Relaxed surfaces of Hg3BeS4 (I-42m)

Miller indices refer to the conventional cell with roughly a = 5.7 Å, c = 11.3 Å. A slab's termination, or an adsorbate's site, needn't be the most stable one. Unless it was free, the lattice is the bulk crystal's, which may come from another functional.

A (001) slab (3 Be, 9 Hg and 12 S atoms), relaxed in r2SCAN:
24
Lattice="5.6612 0 0 0 5.6612 0 0 0 30.9251" pbc="T T F"
Hg 0 2.831 8.199
S 1.825 1.432 8.541
S 3.836 4.229 8.541
Hg 0 0 9.827
Be 2.831 2.831 9.843
S 4.079 1.628 11.102
S 1.582 4.033 11.102
Hg 2.831 0 12.619
Hg 0 2.831 12.712
S 1.239 1.212 14.231
S 4.423 4.449 14.231
Be 0 0 15.463
Hg 2.831 2.831 15.463
S 4.423 1.212 16.694
S 1.239 4.449 16.694
Hg 0 2.831 18.213
Hg 2.831 0 18.306
S 1.582 1.628 19.823
S 4.079 4.033 19.823
Hg 0 0 21.098
Be 2.831 2.831 21.082
S 3.836 1.432 22.384
S 1.825 4.229 22.384
Hg 0 2.831 22.726

A (001) slab (3 Be, 9 Hg and 12 S atoms), relaxed in r2SCAN with the first 12 atoms held:
24
Lattice="5.6612 0 0 0 5.6612 0 0 0 29.6938" pbc="T T F"
S 1.225 1.225 11.434
S 4.436 4.436 11.434
Be 0 0 12.665
Hg 2.831 2.831 12.665
S 4.436 1.225 13.896
S 1.225 4.436 13.896
Hg 2.831 0 15.463
Hg 0 2.831 15.463
S 1.606 1.606 17.029
S 4.056 4.056 17.029
Hg 0 0 18.26
Be 2.831 2.831 18.26
Hg 0 0 5.115
S 4.169 1.493 8.238
Be 2.831 2.831 8.182
S 1.493 4.169 8.238
Hg 2.831 0 9.864
Hg 0 2.831 9.864
S 4.04 1.621 19.482
S 1.621 4.04 19.482
Hg 2.831 0 21.057
Hg 0 2.831 21.057
S 0.736 0.736 22.467
S 4.925 4.925 22.467

A (102) slab (6 Be, 18 Hg and 24 S atoms), relaxed in r2SCAN:
48
Lattice="5.6612 0 0 0 15.919 0 0 0 24.5945" pbc="T T F"
S 4.143 7.913 6.965
S 4.086 12.313 7.174
S 3.953 15.613 7.18
S 4.57 3.936 7.441
Hg 3.214 10.076 7.668
Hg 3.165 1.958 7.824
Hg 3.043 5.861 7.893
Be 3.08 13.927 7.898
Hg 5.657 0.003 8.992
Hg 5.595 7.931 9.026
Hg 5.637 11.902 9.154
S 1.556 13.928 9.215
Be 5.583 3.926 9.267
S 1.179 2.195 9.381
S 1.111 5.69 9.433
S 1.484 9.882 9.57
S 4.297 3.904 11.006
S 3.995 8.17 11.178
S 3.952 11.632 11.22
Be 2.736 9.879 11.335
Hg 2.767 1.797 11.462
Hg 2.82 5.944 11.47
Hg 2.825 13.912 11.545
S 4.466 15.824 11.462
Hg 5.656 11.793 13.05
Hg 5.65 3.842 13.124
Hg 5.598 7.988 13.133
S 1.635 9.881 13.132
Be 5.567 15.826 13.26
S 1.165 1.615 13.417
S 1.122 14.073 13.375
S 1.466 5.882 13.589
S 4.314 15.822 15.025
S 3.941 4.096 15.161
S 4.009 7.59 15.213
Be 2.753 5.86 15.328
S 4.387 11.777 15.38
Hg 2.807 13.803 15.441
Hg 2.764 1.854 15.569
Hg 2.826 9.783 15.603
Hg 0.213 3.924 16.702
Be 0.25 11.778 16.697
Hg 0.334 7.828 16.771
Hg 0.383 15.628 16.926
S 1.739 5.85 17.153
S 1.123 10.091 17.414
S 1.255 13.392 17.421
S 1.313 1.873 17.629

A (110) slab (3 Be, 9 Hg and 12 S atoms), relaxed in r2SCAN with the first 8 atoms held:
24
Lattice="6.8796 0 0 -2.221 6.5112 0 0 0 24.4169" pbc="T T F"
S 5.878 0.716 11.073
Hg 3.44 0 11.342
Hg -1.111 3.256 11.342
S 1.328 3.972 11.612
Hg 0 0 13.344
S 2.323 1.13 13.344
Be 2.329 3.256 13.344
S 4.339 3.948 13.344
S 1.347 3.959 6.975
S 5.996 0.632 7.491
Hg -0.816 3.076 7.801
Hg 1.483 6.29 7.801
Be 6.867 0.009 9.282
S 2 0.727 9.344
Hg 2.235 3.323 9.265
S 4.616 4.383 9.344
S 1.314 3.982 15.047
Hg -1.111 3.351 15.447
Hg 1.128 6.481 15.447
S 5.81 0.765 15.578
Be -2.007 6.358 16.844
Hg 2.714 2.98 17.021
S 1.99 0.653 17.496
S 4.683 4.417 17.496

A (114) slab (5 Be, 15 Hg and 20 S atoms), relaxed in r2SCAN with the first 16 atoms held:
40
Lattice="8.0061 0 0 4.0031 9.7674 0 0 0 24.4757" pbc="T T F"
S 5.735 7.192 10.389
S 10.277 7.192 10.389
Hg 6.005 9.729 10.527
Hg 10.008 9.729 10.527
S 8.006 1.08 11.656
Hg 4.003 3.205 11.673
Be 8.006 3.205 11.673
S 4.003 0.638 11.965
S 1.732 3.91 12.682
S 6.274 3.91 12.682
Hg 6.005 6.448 12.82
Hg 10.008 6.448 12.82
S 8.006 7.566 13.949
Hg 4.003 9.691 13.966
Be 8.006 9.691 13.966
S 4.003 7.125 14.258
Hg 10.145 7.459 6.953
S 7.794 7.731 7.007
S 4.363 7.048 7.319
Be 7.742 9.649 7.704
S 5.609 0.632 8.006
S 1.897 0.654 7.99
Hg 2.539 2.838 8.621
Hg 6.249 2.827 8.746
Hg 7.945 6.519 9.307
Be 4.037 6.597 9.266
S 4.161 4.394 9.404
S 8.169 3.955 9.673
S 2.302 0.745 14.931
S 5.701 0.745 14.931
Hg 1.952 3.561 15.168
Hg 6.067 3.56 15.167
S 4.009 4.163 16.39
Be 4.004 6.186 16.354
Hg 6.105 8.765 16.462
Hg 9.906 8.762 16.459
S 8.011 3.388 16.706
Hg 8.006 5.832 17.104
S 5.698 6.807 17.625
S 10.316 6.806 17.624
